Relaxed surfaces of AlGe6VO16 (Pmmm)

Miller indices refer to the conventional cell with roughly a = 5.7 Å, b = 6.2 Å, c = 6.2 Å. A slab's termination, or an adsorbate's site, needn't be the most stable one. Unless it was free, the lattice is the bulk crystal's, which may come from another functional.

A (001) slab (2 Al, 12 Ge, 32 O and 2 V atoms), relaxed in r2SCAN+rVV10 with the first 20 atoms held:
48
Lattice="5.6958 0 0 0 6.2379 0 0 0 26.3644" pbc="T T F"
Al 0 0 11.618
V 2.848 0 11.618
O 0 1.888 11.618
O 2.848 1.919 11.618
Ge 1.397 3.119 11.618
Ge 4.298 3.119 11.618
O 0 4.35 11.618
O 2.848 4.319 11.618
O 1.465 0 12.834
O 4.231 0 12.834
O 1.424 3.119 13.53
O 4.272 3.119 13.53
Ge 1.431 0 14.743
Ge 4.265 0 14.743
O 0 1.208 14.743
O 2.848 1.219 14.743
Ge 0 3.119 14.743
Ge 2.848 3.119 14.743
O 0 5.03 14.743
O 2.848 5.019 14.743
O 1.421 3.119 7.261
O 4.275 3.119 7.261
O 0 1.157 8.344
O 2.848 1.158 8.322
Ge 0 3.119 8.344
Ge 2.848 3.119 8.337
O 0 5.081 8.344
O 2.848 5.08 8.322
Ge 1.426 0 8.601
Ge 4.27 0 8.601
O 1.431 3.119 9.711
O 4.265 3.119 9.711
O 1.445 0 10.402
O 4.251 0 10.402
O 1.422 3.119 15.966
O 4.274 3.119 15.966
O 1.433 0 16.624
O 4.263 0 16.624
Al 0 0 17.807
Ge 1.409 3.119 17.767
Ge 4.287 3.119 17.767
O 0 1.937 18.04
O 2.848 1.973 18.046
O 0 4.301 18.04
O 2.848 4.265 18.046
V 2.848 0 18.104
O 1.463 0 19.045
O 4.233 0 19.045

A (233) slab (8 Al, 48 Ge, 128 O and 8 V atoms), relaxed in r2SCAN+rVV10 with the first 96 atoms held:
192
Lattice="8.8305 0 0 -0.0175 19.2344 0 0 0 23.9692" pbc="T T F"
O 3.09 2.419 9.903
O 7.489 2.412 9.918
O 3.563 7.186 9.895
O 7.981 7.221 9.916
O 3.073 12.033 9.911
O 7.475 12.027 9.922
O 3.557 16.839 9.916
O 7.97 16.876 9.933
Ge 6.636 0.749 10.02
Ge 2.221 0.778 10.036
Ge 0.009 5.563 10.023
V 4.424 5.563 10.023
Ge 6.627 10.348 10.011
Ge 2.212 10.378 10.026
Al 0 15.18 10.023
Ge 4.415 15.18 10.023
O 0.867 3.905 10.131
O 1.359 8.714 10.129
O 5.758 8.707 10.143
O 0.861 13.484 10.114
O 5.274 13.522 10.131
O 1.355 18.334 10.124
O 5.758 18.328 10.136
O 5.285 3.94 10.152
O 3.574 0.134 11.223
O 7.987 0.099 11.202
O 3.069 4.94 11.23
O 7.497 4.946 11.218
O 3.563 9.789 11.24
O 7.981 9.752 11.223
O 3.065 14.559 11.225
O 7.497 14.567 11.211
Ge 2.221 3.261 11.319
Ge 6.636 3.291 11.334
Ge 0.009 8.093 11.331
Al 4.424 8.093 11.331
Ge 2.212 12.896 11.328
Ge 6.627 12.925 11.343
V 0 17.71 11.331
Ge 4.415 17.71 11.331
O 5.783 1.627 11.437
O 0.867 6.435 11.438
O 5.285 6.397 11.421
O 1.351 11.241 11.443
O 5.779 11.247 11.432
O 5.274 16.052 11.438
O 1.351 1.62 11.451
O 0.861 16.088 11.459
O 3.574 2.664 12.531
O 7.987 2.702 12.548
O 3.09 7.48 12.518
O 7.489 7.472 12.533
O 3.563 12.246 12.51
O 7.981 12.282 12.531
O 3.073 17.093 12.526
O 7.475 17.087 12.537
Al 0.018 1.006 12.638
Ge 4.433 1.006 12.638
Ge 6.636 5.809 12.635
Ge 0.009 10.623 12.638
V 4.424 10.623 12.638
Ge 2.212 15.438 12.641
Ge 6.627 15.408 12.626
O 1.373 4.16 12.739
Ge 2.221 5.838 12.651
O 0.867 8.965 12.746
O 1.359 13.774 12.744
O 0.861 18.544 12.729
O 5.274 18.582 12.746
O 5.775 4.154 12.751
O 5.285 9 12.767
O 5.758 13.767 12.758
O 3.083 0.385 13.84
O 7.514 0.392 13.826
O 3.574 5.194 13.838
O 7.987 5.159 13.817
O 3.069 10 13.845
O 7.497 10.006 13.833
O 7.981 14.812 13.838
V 0.018 3.536 13.946
Ge 4.433 3.536 13.946
Ge 2.221 8.321 13.934
Ge 6.636 8.351 13.949
Ge 0.009 13.153 13.946
Al 4.424 13.153 13.946
O 3.563 14.849 13.855
Ge 2.212 17.956 13.943
O 5.285 11.457 14.036
O 5.779 16.307 14.047
Ge 6.627 17.985 13.958
O 0.878 1.913 14.074
O 5.291 1.878 14.053
O 1.351 6.68 14.066
O 5.783 6.687 14.052
O 0.867 11.495 14.053
O 1.351 16.301 14.058
O 4.098 1 6.26
O 2.843 6.8 7.146
O 8.233 2.024 7.165
O 7.229 6.809 7.153
O 3.776 11.62 7.184
O 7.336 16.369 7.221
O 2.824 16.463 7.179
O 1.332 3.829 7.315
O 0.938 8.679 7.306
O 5.347 8.66 7.289
O 8.23 11.701 7.294
O 1.227 13.528 7.312
O 5.654 13.458 7.303
O 5.444 18.102 7.348
O 0.905 18.275 7.318
O 5.627 3.851 7.35
V 4.544 0.266 7.588
Ge 6.565 5.251 7.644
Ge 0.054 0.47 7.672
Ge 2.199 5.269 7.692
Al 0.054 10.058 7.746
Ge 4.449 10.068 7.685
Ge 6.58 14.846 7.689
Ge 2.148 14.932 7.722
Ge 0.121 3.064 8.549
Ge 2.028 7.895 8.459
V 0.049 12.681 8.536
O 3.558 4.626 8.634
O 7.964 4.633 8.594
Ge 6.542 7.886 8.562
O 3.099 9.425 8.642
O 7.478 9.472 8.59
Ge 4.476 12.648 8.597
O 3.532 14.265 8.612
Ge 6.636 17.398 8.645
Ge 2.103 17.479 8.578
O 3.063 19.091 8.58
O 7.463 19.09 8.593
O 5.311 1.455 8.695
Al 4.583 3.112 8.742
O 7.94 14.251 8.659
O 1.228 6.228 8.844
O 0.993 1.431 8.857
O 5.677 6.233 8.866
O 5.384 11.039 8.865
O 0.991 11.053 8.859
O 5.659 15.83 8.868
O 1.208 15.88 8.892
O 3.214 2.871 15.126
O 7.595 2.866 15.103
O 3.448 7.668 15.112
O 3.216 12.454 15.077
O 7.595 12.504 15.101
O 3.433 17.28 15.11
O 7.87 17.294 15.104
Al 8.689 5.987 15.227
O 0.883 4.473 15.335
O 7.961 7.644 15.274
Ge 6.619 10.936 15.324
O 5.314 14.083 15.311
O 1.325 18.909 15.327
Ge 6.73 1.213 15.407
O 5.308 4.466 15.375
Ge 4.321 6.035 15.42
O 1.361 9.243 15.389
O 5.792 9.244 15.377
Ge 2.321 10.855 15.391
O 0.892 14.069 15.357
V 4.375 15.653 15.434
Ge 8.778 15.685 15.372
O 5.777 18.861 15.379
Ge 2.414 1.205 15.511
Ge 2.276 13.402 16.248
Al 4.37 18.275 16.223
Ge 2.242 3.83 16.277
Ge 6.707 3.848 16.326
Ge 4.388 8.629 16.297
Ge 6.674 13.488 16.28
Ge 8.805 18.266 16.284
V 8.728 8.833 16.382
O 7.645 5.249 16.619
O 7.811 10.232 16.622
O 3.503 0.42 16.663
O 7.925 0.44 16.681
O 3.11 5.271 16.654
O 3.519 10.058 16.652
O 5.919 11.965 16.749
O 3.197 14.806 16.658
O 7.6 14.875 16.666
O 5.024 16.633 16.675
O 1.599 2.299 16.823
O 6.043 2.291 16.817
O 5.039 7.075 16.804
O 1.6 11.871 16.79
O 0.648 16.714 16.785
O 0.343 8.099 17.71

A (011) slab (3 Al, 18 Ge, 48 O and 3 V atoms), relaxed in r2SCAN+rVV10 with the first 32 atoms held:
72
Lattice="5.6958 0 0 0 8.8305 0 0 0 27.3282" pbc="T T F"
O 1.465 3.546 11.218
O 4.231 3.546 11.218
O 1.424 7.963 11.215
O 4.272 7.963 11.215
O 0 1.341 11.711
O 2.848 1.334 11.704
O 0 5.74 11.695
O 2.848 5.762 11.717
Ge 1.431 2.194 12.566
Ge 4.265 2.194 12.566
Ge 1.397 6.61 12.566
Ge 4.298 6.61 12.566
O 0 3.048 13.421
O 2.848 3.055 13.429
O 0 7.479 13.437
O 2.848 7.458 13.416
O 1.465 0.843 13.915
O 4.231 0.843 13.915
O 1.424 5.256 13.917
O 4.272 5.256 13.917
Ge 0 4.398 14.774
Ge 2.848 4.398 14.774
Al 0 8.813 14.774
V 2.848 8.813 14.774
O 1.424 3.539 15.631
O 4.272 3.539 15.631
O 1.465 7.952 15.633
O 4.231 7.952 15.633
O 0 1.316 16.11
O 2.848 1.338 16.132
O 0 5.748 16.127
O 2.848 5.74 16.119
O 0 1.532 7.17
O 2.848 1.629 7.186
O 0 6.002 7.188
O 2.848 6.018 7.168
Ge 1.396 2.104 8.153
Ge 4.3 2.104 8.153
Ge 1.428 6.525 8.16
Ge 4.268 6.525 8.16
O 0 3.181 8.927
O 0 7.601 8.942
O 2.848 7.619 8.925
O 2.848 3.176 8.969
O 1.425 0.909 9.543
O 4.271 0.909 9.543
O 1.455 5.309 9.522
O 4.241 5.309 9.522
Al 0 4.433 10.339
V 2.848 4.366 10.363
Ge 0 8.811 10.359
Ge 2.848 8.81 10.357
Ge 1.39 2.176 16.97
Ge 4.306 2.176 16.97
Ge 1.432 6.591 16.995
Ge 4.264 6.591 16.995
O 0 3.102 17.799
O 2.848 3.098 17.826
O 2.848 7.537 17.799
O 0 7.553 17.773
O 1.43 0.986 18.408
O 4.266 0.986 18.408
O 1.424 5.423 18.403
O 4.272 5.423 18.403
Al 0 4.424 19.024
V 2.848 4.238 19.208
Ge 0 8.732 19.168
Ge 2.848 8.724 19.174
O 1.463 3.812 20.075
O 4.233 3.812 20.075
O 1.421 8.212 20.155
O 4.275 8.212 20.155

A (010) slab (2 Al, 12 Ge, 32 O and 2 V atoms), relaxed in r2SCAN+rVV10 with the first 20 atoms held:
48
Lattice="5.6958 0 0 0 6.2503 0 0 0 26.366" pbc="T T F"
Al 0 0 11.63
V 2.848 0 11.63
O 1.465 1.216 11.63
O 4.231 1.216 11.63
Ge 1.431 3.125 11.63
Ge 4.265 3.125 11.63
O 1.465 5.034 11.63
O 4.231 5.034 11.63
O 0 3.125 12.837
O 2.848 3.125 12.848
O 0 0 13.518
O 2.848 0 13.548
Ge 1.397 0 14.748
Ge 4.298 0 14.748
O 1.424 1.912 14.748
O 4.272 1.912 14.748
Ge 0 3.125 14.748
Ge 2.848 3.125 14.748
O 1.424 4.338 14.748
O 4.272 4.338 14.748
O 0 0 7.235
O 2.848 0 7.3
Ge 1.398 0 8.348
Ge 4.298 0 8.348
O 1.423 1.967 8.353
O 4.273 1.967 8.353
O 1.423 4.284 8.353
O 4.273 4.284 8.353
Ge 0 3.125 8.615
Ge 2.848 3.125 8.605
O 0 0 9.706
O 2.848 0 9.745
O 0 3.125 10.418
O 2.848 3.125 10.405
O 0 0 15.97
O 2.848 0 15.963
O 2.848 3.125 16.649
O 0 3.125 16.654
V 2.848 0 17.738
Al 0 0 17.77
O 1.459 1.156 18.005
O 4.237 1.156 18.005
Ge 1.432 3.125 18.021
Ge 4.264 3.125 18.021
O 1.459 5.094 18.005
O 4.237 5.094 18.005
O 0 3.125 19.1
O 2.848 3.125 19.118

A (001) slab (3 Al, 18 Ge, 48 O and 3 V atoms), relaxed in r2SCAN+rVV10 with the first 28 atoms held:
72
Lattice="5.6958 0 0 0 6.2379 0 0 0 32.6147" pbc="T T F"
O 1.465 0 12.834
O 4.231 0 12.834
O 1.424 3.119 13.53
O 4.272 3.119 13.53
Ge 1.431 0 14.743
Ge 4.265 0 14.743
O 0 1.208 14.743
O 2.848 1.219 14.743
Ge 0 3.119 14.743
Ge 2.848 3.119 14.743
O 0 5.03 14.743
O 2.848 5.019 14.743
O 1.424 3.119 15.956
O 4.272 3.119 15.956
O 1.465 0 16.652
O 4.231 0 16.652
Al 0 0 17.868
V 2.848 0 17.868
O 0 1.888 17.868
O 2.848 1.919 17.868
Ge 1.397 3.119 17.868
Ge 4.298 3.119 17.868
O 0 4.35 17.868
O 2.848 4.319 17.868
O 1.465 0 19.084
O 4.231 0 19.084
O 1.424 3.119 19.781
O 4.272 3.119 19.781
O 1.422 3.119 7.224
O 4.274 3.119 7.224
O 2.848 1.16 8.324
Ge 0 3.119 8.298
Ge 2.848 3.119 8.293
O 2.848 5.078 8.324
O 0 1.159 8.351
O 0 5.079 8.351
Ge 1.428 0 8.629
Ge 4.267 0 8.629
O 1.432 3.119 9.678
O 4.264 3.119 9.678
O 1.45 0 10.417
O 4.246 0 10.417
Ge 1.392 3.119 11.541
Ge 4.304 3.119 11.541
Al 0 0 11.603
O 0 1.878 11.626
O 2.848 1.898 11.631
O 2.848 4.34 11.631
O 0 4.36 11.626
V 2.848 0 11.709
Ge 0 3.119 20.936
Ge 2.848 3.119 20.941
O 0 1.227 20.98
O 2.848 1.235 21.003
O 0 5.011 20.98
O 2.848 5.003 21.003
Ge 1.431 0 21.071
Ge 4.265 0 21.071
O 1.42 3.119 22.194
O 4.276 3.119 22.194
O 1.426 0 22.913
O 4.27 0 22.913
Ge 1.407 3.119 23.985
Ge 4.288 3.119 23.985
Al 0 0 24.102
O 0 1.937 24.289
O 2.848 1.97 24.287
O 0 4.301 24.289
O 2.848 4.268 24.287
V 2.848 0 24.396
O 1.465 0 25.335
O 4.231 0 25.335
